Crystal record: Ti2Ru6C (Fm-3m)

This crystal was modelled from Hf2Ru6C (Fm-3m; itself a constructed crystal) by replacing Hf by Ti.

VASP relaxed the cell in r2SCAN, with PBE PAW potentials (C, Ti_sv, Ru_pv), a 520 eV cutoff, Gaussian smearing of 0.1 eV. That geometry also served for vdW-DF-cx (VASP). A copy was also relaxed with the machine-learned potential MACE-MPA-0.

Computing times, on virtual CPUs of a shared Intel Xeon server
Method | k-points | One run
r2SCAN (VASP) | 8×8×8 | not given
r2SCAN (GPAW) | 8×8×8 | 2 min on 6 CPUs
vdW-DF-cx (VASP) | 8×8×8 | not given
TPSS (VASP) | 8×8×8 | not given
MS-B86bl (VASP) | 8×8×8 | not given
MACE-MPA-0 | n/a | 1.2 s on 1 CPU
PBEsol+DMFT (w2dynamics) | 12×12×12 | not given
One run is the wall time to compute the 9-atom cell from scratch, at fixed geometry with those k-points, plus any analysis of its bands, orbitals and charges, which differs between methods. DMFT's k-points and times are for primitive cells, which can have fewer atoms, and one run covers its bands and all the iterations of its loop.

The formation energy's elemental references include diamond-cubic C. The density of states is a broadened average over interpolated bands, and can be 20% or more from the value at the Fermi level itself. The k-mesh alone can make changes of about 3% in the density of states, so its trend here is hardly resolved.

The crystal is cubic (Fm-3m). Its primitive cell in POSCAR format:
Ti2Ru6C
1.0
0 3.909 3.909
3.909 0 3.909
3.909 3.909 0
C Ru Ti
1 6 2
Direct
0 0 0
0.7408 0.2592 0.2592
0.2592 0.7408 0.7408
0.2592 0.7408 0.2592
0.7408 0.2592 0.7408
0.2592 0.2592 0.7408
0.7408 0.7408 0.2592
0.25 0.25 0.25
0.75 0.75 0.75

Property | r2SCAN | MACE-MPA-0 | vdW-DF-cx
Formation energy (eV/atom) | −0.315 | −0.314 | n/a
Volume per atom (Å³) | 13.27 | 13.53 | n/a
Bulk modulus (GPa) | n/a | 259 | n/a
Density of states within 0.4 eV of E_F (states/eV per atom) | 0.92 | n/a | 1.02

It has no band gap in r2SCAN, and the states at the Fermi level are mainly Ru d. Dynamical mean-field theory (PBEsol+DMFT in w2dynamics; U = 4.7 eV and J = 0.62 eV on Ru d; U = 3.7 eV and J = 0.57 eV on Ti d) describes the paramagnet at 600 K. Such results depend on U and J. The paramagnet is a Fermi liquid. It has a mass enhancement of 1.2 and no large unscreened d moment.

At 0 K, MACE-MPA-0 finds no imaginary vibration in a supercell of 72 atoms.